Relaxed surfaces of NiIrO4 (P2/c)

Miller indices refer to the conventional cell with roughly a = 4.5 Å, b = 5.5 Å, c = 4.9 Å, beta = 90.3°. A slab's termination, or an adsorbate's site, needn't be the most stable one. Unless it was free, the lattice is the bulk crystal's, which may come from another functional.

A (110) slab (16 Ir, 16 Ni and 64 O atoms), relaxed in r2SCAN:
96
Lattice="4.9926 0 0 0.1391 14.0166 0 0 0 28.9985" pbc="T T F"
O 3.24 5.98 7.097
O 3.309 12.988 7.097
O 0.353 0.146 8.194
O 0.423 7.155 8.194
Ir 3.847 6.249 8.724
Ir 3.917 13.257 8.724
O 2.902 1.102 8.883
O 4.652 4.522 8.874
O 2.972 8.11 8.883
O 4.722 11.531 8.874
Ni 3.836 2.758 9.09
Ni 3.906 9.766 9.09
O 0.609 2.375 9.603
O 0.678 9.383 9.603
O 2.184 5.846 9.701
O 2.253 12.854 9.701
Ir 1.263 0.623 9.867
Ir 1.332 7.631 9.867
Ni 1.253 4.144 9.97
Ni 1.323 11.152 9.97
O 4.681 6.84 10.52
O 4.751 13.848 10.52
O 2.927 3.379 10.601
O 2.997 10.387 10.601
O 2.063 0.934 11.548
O 2.133 7.942 11.548
O 0.368 4.473 11.646
O 0.437 11.482 11.646
Ni 3.722 0.169 12.264
O 4.551 1.93 12.31
Ir 3.73 3.622 12.288
Ni 3.791 7.177 12.263
O 4.62 8.938 12.31
Ir 3.8 10.63 12.288
O 2.873 5.426 12.38
O 2.943 12.435 12.38
O 2.094 3.183 13.236
O 0.453 6.689 13.218
O 2.164 10.191 13.236
O 0.522 13.697 13.218
Ni 1.221 1.422 13.254
Ni 1.291 8.43 13.254
Ir 1.24 4.996 13.369
Ir 1.31 12.004 13.369
O 2.891 0.637 13.952
O 4.589 4.143 14.005
O 2.96 7.645 13.952
O 4.659 11.151 14.005
O 0.334 1.753 14.994
O 2.032 5.26 15.047
O 0.403 8.762 14.994
O 2.102 12.268 15.047
Ir 3.683 0.901 15.629
Ir 3.752 7.909 15.629
Ni 3.702 4.474 15.745
Ni 3.771 11.483 15.745
O 2.829 2.713 15.763
O 4.54 6.216 15.781
O 2.898 9.721 15.763
O 4.609 13.224 15.781
O 2.05 0.47 16.619
O 2.119 7.478 16.619
Ir 1.193 2.274 16.711
O 0.372 3.967 16.689
Ni 1.201 5.727 16.735
Ir 1.262 9.282 16.711
O 0.442 10.975 16.689
Ni 1.271 12.736 16.735
O 4.555 1.423 17.353
O 4.625 8.431 17.352
O 2.86 4.962 17.45
O 2.93 11.971 17.45
O 1.996 2.518 18.397
O 2.065 9.526 18.397
O 0.311 6.065 18.478
O 0.381 13.073 18.478
Ni 3.67 1.753 19.028
Ni 3.739 8.761 19.028
Ir 3.66 5.273 19.131
Ir 3.73 12.282 19.131
O 2.74 0.051 19.298
O 2.809 7.059 19.297
O 4.314 3.521 19.395
O 4.384 10.53 19.395
Ni 1.087 3.138 19.909
Ni 1.156 10.147 19.909
O 0.271 1.374 20.125
O 2.021 4.794 20.116
O 0.34 8.382 20.125
O 2.09 11.802 20.116
Ir 1.146 6.656 20.274
Ir 1.215 13.664 20.274
O 4.57 5.75 20.805
O 4.639 12.758 20.805
O 1.753 6.925 21.901
O 1.822 13.933 21.901

A (120) slab (20 Ir, 20 Ni and 80 O atoms, net moment 1 μB), relaxed in r2SCAN:
120
Lattice="4.9926 0 0 0.2782 20.5937 0 0 0 30.7602" pbc="T T F"
O 3.39 2.829 7.104
O 4.781 0.851 8.471
O 0.554 3.542 8.478
Ir 4.004 2.476 8.696
Ni 1.373 0.165 9.251
O 3.257 9.363 9.416
O 2.307 1.79 9.491
O 3.08 4.175 9.462
O 3.116 19.626 9.521
Ir 1.437 3.427 10.228
Ni 3.958 5.683 10.196
O 0.733 5.164 10.539
O 4.74 2.496 10.585
O 4.722 7.423 10.585
O 4.904 17.8 10.69
O 0.449 10.109 10.835
O 0.631 20.423 10.837
Ir 3.874 9.08 11.039
Ir 4.012 19.363 11.115
Ni 1.333 6.7 11.476
Ni 1.402 17.073 11.593
O 2.87 0.453 11.85
O 3.01 5.769 11.804
O 2.214 8.379 11.835
O 2.979 10.775 11.806
O 2.902 15.953 11.846
O 2.168 3.121 11.928
O 2.393 18.661 11.949
Ni 3.809 2.166 12.334
Ni 3.879 12.268 12.543
Ir 1.341 9.995 12.582
Ir 1.512 20.339 12.648
O 4.69 9.032 12.932
O 0.654 11.742 12.879
O 4.636 14.018 12.9
O 4.865 19.319 12.95
O 4.634 3.816 12.957
O 0.452 1.386 13.08
O 0.44 6.446 13.161
O 0.428 16.657 13.167
Ir 3.767 15.646 13.446
Ir 3.803 5.419 13.471
Ni 1.299 3.014 13.71
Ni 1.264 13.277 13.814
O 2.977 2.042 14.102
O 2.172 4.685 14.226
O 2.935 7.088 14.176
O 2.941 12.332 14.151
O 2.948 17.302 14.214
O 2.116 9.7 14.279
O 2.156 14.928 14.256
O 2.286 20.031 14.317
Ni 3.794 8.751 14.704
Ni 3.915 19.021 14.688
Ir 1.31 6.343 14.944
Ir 1.295 16.586 14.99
O 4.669 5.322 15.256
O 4.604 10.382 15.298
O 4.656 15.568 15.273
O 4.503 0.077 15.353
O 0.559 18.246 15.407
O 0.406 2.756 15.487
O 0.458 7.941 15.462
O 0.393 13.001 15.504
Ir 3.767 1.737 15.77
Ir 3.752 11.98 15.816
Ni 1.268 9.572 16.056
Ni 1.426 19.896 16.072
O 3.054 18.886 16.443
O 2.114 1.021 16.546
O 2.906 3.395 16.504
O 2.946 8.623 16.481
O 2.89 13.639 16.534
O 2.121 5.991 16.61
O 2.127 11.235 16.584
O 2.085 16.281 16.658
Ni 3.798 5.046 16.946
Ni 3.763 15.309 17.051
Ir 1.295 2.677 17.315
Ir 1.26 12.905 17.289
O 4.634 1.666 17.593
O 4.622 11.877 17.599
O 4.61 16.937 17.68
O 0.372 9.291 17.829
O 0.428 14.507 17.803
O 0.476 19.598 17.81
O 0.426 4.306 17.86
O 4.408 6.581 17.881
Ir 3.829 18.578 18.112
Ni 1.183 6.055 18.217
Ir 3.721 8.328 18.178
Ni 1.253 16.157 18.426
O 2.894 15.202 18.832
O 2.948 20.256 18.812
O 2.16 2.37 18.914
O 2.849 9.944 18.926
O 2.192 17.87 18.911
O 2.083 7.548 18.955
O 2.052 12.554 18.956
Ni 3.66 1.25 19.167
Ni 3.729 11.623 19.284
Ir 1.328 19.554 19.645
Ir 1.188 9.243 19.721
O 4.613 8.214 19.925
O 4.71 18.494 19.923
O 0.158 0.523 20.07
O 0.34 10.9 20.175
O 4.33 13.159 20.221
O 0.322 15.827 20.175
Ir 3.625 14.896 20.532
Ni 1.105 12.641 20.564
O 2.224 19.29 21.239
O 1.806 8.96 21.344
O 1.983 14.148 21.299
O 2.755 16.533 21.269
Ni 3.69 18.158 21.509
Ir 1.059 15.847 22.065
O 4.508 14.782 22.283
O 0.281 17.472 22.289
O 1.673 15.495 23.656

A (11-1) slab (16 Ir, 16 Ni and 64 O atoms), relaxed in r2SCAN:
96
Lattice="6.5732 0 0 0.9055 12.8203 0 0 0 25.2138" pbc="T T F"
O 6.105 4.737 7.208
O 3.271 11.147 7.208
O 4.189 2.709 7.59
O 2.14 4.512 7.606
O 1.355 9.119 7.59
O 5.88 10.922 7.606
O 0.396 2.263 8.087
Ni 2.327 2.688 8.088
O 4.135 8.673 8.087
Ni 6.067 9.099 8.088
O 2.426 0.702 8.236
Ir 0.952 5.77 8.168
O 6.165 7.112 8.236
Ir 4.691 12.18 8.168
Ir 5.55 3.494 8.518
Ir 2.716 9.904 8.518
Ni 0.528 0.421 8.696
Ni 4.267 6.831 8.696
O 5.129 0.414 8.971
O 2.295 6.824 8.971
O 4.28 4.92 9.191
O 1.446 11.33 9.191
O 6.886 4.64 9.558
O 4.052 11.05 9.558
O 2.421 3.003 10.006
O 6.161 9.413 10.006
O 5.056 2.784 10.285
O 2.222 9.195 10.285
O 0.553 0.951 10.525
O 4.292 7.361 10.525
Ni 5.185 0.908 10.867
Ir 3.77 4.171 10.931
Ni 2.351 7.318 10.867
Ir 0.936 10.581 10.931
O 3.241 0.569 11.044
O 6.981 6.979 11.044
O 2.417 5.418 11.284
O 6.156 11.829 11.284
Ir 1.909 1.817 11.46
Ni 0.489 5.089 11.491
Ir 5.648 8.227 11.46
Ni 4.228 11.499 11.491
O 5.122 5.069 11.859
O 2.288 11.479 11.859
O 0.567 3.196 12.04
O 4.306 9.606 12.04
O 3.227 2.993 12.395
O 6.966 9.403 12.395
O 5.274 1.291 12.819
O 2.441 7.701 12.819
O 1.361 1.088 13.174
O 5.101 7.498 13.174
O 0.545 5.625 13.354
O 4.285 12.035 13.354
Ni 5.179 5.605 13.723
Ni 2.345 12.015 13.723
Ir 6.593 2.467 13.754
Ir 3.759 8.877 13.754
O 3.251 5.276 13.93
O 6.99 11.686 13.93
O 5.26 3.715 14.17
O 2.426 10.126 14.17
Ir 4.732 0.113 14.283
Ni 3.317 3.376 14.346
Ir 1.898 6.523 14.283
Ni 7.056 9.786 14.346
O 1.375 3.333 14.688
O 5.115 9.743 14.688
O 3.446 1.5 14.929
O 0.612 7.91 14.929
O 6.08 1.281 15.208
O 3.246 7.692 15.208
O 5.355 6.054 15.656
O 2.521 12.464 15.656
O 1.388 5.775 16.023
O 5.127 12.185 16.023
O 3.373 3.87 16.243
O 7.112 10.281 16.243
Ni 1.401 3.863 16.518
Ni 5.14 10.274 16.518
Ir 2.952 0.79 16.696
Ir 6.691 7.2 16.696
O 6.076 3.582 16.978
Ir 4.716 4.924 17.046
O 3.242 9.992 16.978
Ir 1.882 11.334 17.046
Ni 6.174 1.596 17.126
O 1.533 2.021 17.127
Ni 3.34 8.006 17.126
O 5.272 8.431 17.127
O 4.313 1.575 17.624
O 3.527 6.183 17.607
O 1.479 7.985 17.624
O 7.267 12.593 17.607
O 6.136 5.957 18.006
O 3.302 12.367 18.006
